Relaxed surfaces of PbSb2O6 (P-31m)

Miller indices refer to the conventional cell with roughly a = 5.3 Å, c = 5.4 Å. A slab's termination, or an adsorbate's site, needn't be the most stable one. Unless it was free, the lattice is the bulk crystal's, which may come from another functional.

A (0001) slab (36 O, 6 Pb and 12 Sb atoms), relaxed in r2SCAN:
54
Lattice="5.3178 0 0 0 9.2108 0 0 0 30.648" pbc="T T F"
Pb 0.022 0 7.622
O 1.957 0 8.82
O 4.329 1.632 8.85
O 1.608 2.745 8.765
O 4.681 4.605 8.815
O 1.608 6.466 8.765
O 4.329 7.579 8.85
Sb 2.626 1.56 9.943
Sb 0.019 3.097 9.879
Sb 0.019 6.113 9.879
Sb 2.626 7.651 9.943
O 3.251 0 11.01
O 3.676 2.872 10.979
O 0.685 4.605 11.019
O 3.676 6.339 10.979
O 0.99 1.77 11.057
O 0.99 7.441 11.057
Pb 0.014 0 12.633
Pb 2.641 4.605 12.601
O 2.012 0 14.213
O 4.31 1.747 14.219
O 1.652 2.862 14.221
O 4.68 4.605 14.226
O 1.652 6.349 14.221
O 4.31 7.464 14.219
Sb 2.659 1.535 15.323
Sb 0 3.07 15.325
Sb 0 6.14 15.325
Sb 2.659 7.676 15.323
O 3.297 0 16.422
O 1.007 1.744 16.427
O 3.667 2.858 16.429
O 0.647 4.605 16.435
O 3.667 6.353 16.429
O 1.007 7.467 16.427
Pb 0.018 0 18.047
Pb 2.645 4.605 18.015
O 1.974 0 19.629
O 1.669 2.835 19.591
O 4.726 4.605 19.638
O 1.669 6.376 19.591
O 4.3 1.733 19.669
O 4.3 7.477 19.669
Sb 0.033 3.045 20.705
Sb 0.033 6.166 20.705
Sb 2.64 1.508 20.769
Sb 2.64 7.703 20.769
O 3.296 0 21.833
O 3.648 2.973 21.798
O 0.702 4.605 21.828
O 3.648 6.237 21.798
O 1.051 1.86 21.883
O 1.051 7.35 21.883
Pb 2.637 4.605 23.026

A (0001) slab (18 O, 3 Pb and 6 Sb atoms), relaxed in r2SCAN with the first 9 atoms held:
27
Lattice="5.3178 0 0 -2.6589 4.6054 0 0 0 29.0475" pbc="T T F"
Pb 0 0 12.619
O 2.016 0 14.22
O -1.008 1.746 14.22
O 1.651 2.859 14.22
Sb 2.659 1.535 15.324
Sb 0 3.07 15.324
O 3.302 0 16.428
O 1.008 1.746 16.428
O -1.651 2.859 16.428
Pb 0 0 7.247
O 1.954 0 8.454
O -0.977 1.692 8.454
O 1.682 2.913 8.454
Sb 2.659 1.535 9.642
Sb 0 3.07 9.642
O 3.321 0 10.68
O 0.998 1.729 10.68
O -1.661 2.876 10.68
Pb 0 0 18.302
O 2.019 0 19.443
O -1.009 1.748 19.443
O 1.65 2.857 19.443
Sb 2.659 1.535 20.661
Sb 0 3.07 20.661
O 3.362 0 21.612
O 0.978 1.694 21.612
O -1.681 2.912 21.612
